Relaxed structures: Hg0.6875Cd0.3125Te/Hg0.375Cd0.1875Mg0.4375Te on CdTe(001)

Each layer is strained to the substrate's lattice, and an alloy is one quasirandom cell.

Bulk Hg0.375Cd0.1875Mg0.4375Te, strained in its (001) plane (3 Cd, 6 Hg, 7 Mg and 16 Te atoms), relaxed in r2SCAN+rVV10:
32
Lattice="9.232 0 0 0 9.232 0 0 0 12.9048" pbc="T T T"
Cd 0.018 4.629 0.829
Mg 4.613 4.62 0.804
Cd 0.014 9.226 0.837
Mg 4.614 9.229 0.808
Te 2.346 4.615 2.447
Te 6.901 4.659 2.404
Te 6.898 9.198 2.416
Te 2.347 9.231 2.45
Mg 2.309 2.305 4.022
Hg 6.905 2.316 4.018
Mg 2.311 6.925 4.028
Mg 6.921 6.925 4.04
Te 0.018 2.316 5.616
Te 4.578 2.336 5.648
Te 0.002 6.91 5.589
Te 4.615 6.875 5.611
Hg 0.002 9.226 7.239
Hg 4.605 9.215 7.231
Cd 0.011 4.62 7.261
Mg 4.614 4.617 7.258
Te 6.905 4.615 8.846
Te 2.337 4.652 8.868
Te 2.305 9.209 8.888
Te 6.918 9.229 8.862
Hg 2.319 2.316 10.487
Hg 6.92 2.309 10.491
Mg 2.311 6.921 10.489
Hg 6.904 6.919 10.499
Te 0.004 2.31 12.119
Te 0.026 6.93 12.087
Te 4.57 6.927 12.132
Te 4.62 2.308 12.154

A superlattice of the two layers (11 Cd, 25 Hg, 12 Mg and 48 Te atoms), relaxed in r2SCAN:
96
Lattice="9.232 0 0 0 9.232 0 0 0 38.9824" pbc="T T T"
Hg 0.002 -0.001 0.79
Hg 0.001 4.62 0.789
Hg 4.615 4.624 0.798
Cd 4.617 9.227 0.802
Te 2.305 4.618 2.438
Te 6.927 4.616 2.429
Te 2.308 9.229 2.435
Te 6.927 9.23 2.429
Hg 2.307 2.307 4.076
Hg 6.926 2.307 4.072
Hg 2.306 6.924 4.08
Hg 6.925 6.923 4.073
Te -0.001 2.307 5.717
Te 4.618 2.308 5.717
Te 4.618 6.92 5.719
Te 9.229 6.925 5.718
Hg 0 0.001 7.357
Hg 0.001 4.615 7.356
Cd 4.618 4.613 7.355
Hg 4.618 9.231 7.359
Te 6.926 0.001 9.007
Te 2.314 4.619 8.996
Te 6.919 4.617 8.999
Te 2.308 9.228 9.001
Hg 2.31 2.308 10.639
Cd 6.926 2.312 10.633
Cd 2.309 6.92 10.639
Cd 6.924 6.921 10.636
Te 4.625 2.305 12.276
Te 9.229 2.31 12.274
Te 0 6.924 12.269
Te 4.617 6.93 12.271
Hg 0 0.001 13.919
Cd 4.617 0 13.913
Hg 0.001 4.617 13.921
Hg 4.619 4.617 13.918
Te 2.315 0.004 15.55
Te 6.918 0.003 15.556
Te 2.312 4.615 15.556
Te 6.924 4.616 15.562
Hg 2.317 2.308 17.201
Hg 6.916 2.308 17.205
Hg 2.321 6.927 17.19
Hg 6.914 6.927 17.199
Te 0.002 2.307 18.837
Te 0.007 6.929 18.824
Te 4.615 2.308 18.873
Te 4.614 6.926 18.869
Mg 4.609 0.001 20.433
Mg 4.608 4.617 20.429
Cd 0.015 4.622 20.458
Cd 0.01 9.231 20.469
Te 6.891 4.664 22.03
Te 6.887 9.199 22.044
Te 2.348 4.614 22.068
Te 2.35 9.226 22.072
Mg 2.312 2.301 23.631
Hg 6.9 2.319 23.645
Mg 2.32 6.922 23.646
Mg 6.915 6.929 23.666
Te 0.026 2.314 25.23
Te 0.006 6.909 25.199
Te 4.613 6.871 25.234
Te 4.568 2.338 25.271
Cd 0.013 4.62 26.876
Mg 4.61 4.616 26.878
Hg 0.006 9.223 26.858
Hg 4.602 9.214 26.854
Te 2.34 4.648 28.49
Te 6.902 4.613 28.461
Te 2.305 9.202 28.518
Te 6.918 9.23 28.484
Hg 2.321 2.313 30.116
Hg 6.915 2.311 30.117
Mg 2.317 6.911 30.111
Hg 6.904 6.916 30.12
Te 0.002 2.313 31.745
Te 0.033 6.923 31.702
Te 4.618 2.309 31.792
Te 4.568 6.923 31.754
Mg 4.609 4.628 33.337
Mg 4.61 9.221 33.332
Cd 0.014 4.632 33.364
Cd 0.013 9.22 33.356
Te 6.893 4.666 34.934
Te 6.894 9.184 34.931
Te 2.348 4.622 34.977
Te 2.347 9.228 34.973
Mg 2.306 2.309 36.529
Hg 6.905 2.309 36.529
Mg 2.315 6.926 36.553
Mg 6.922 6.926 36.57
Te 0.017 2.309 38.125
Te 0.005 6.925 38.108
Te 4.615 6.938 38.126
Te 4.576 2.3 38.15
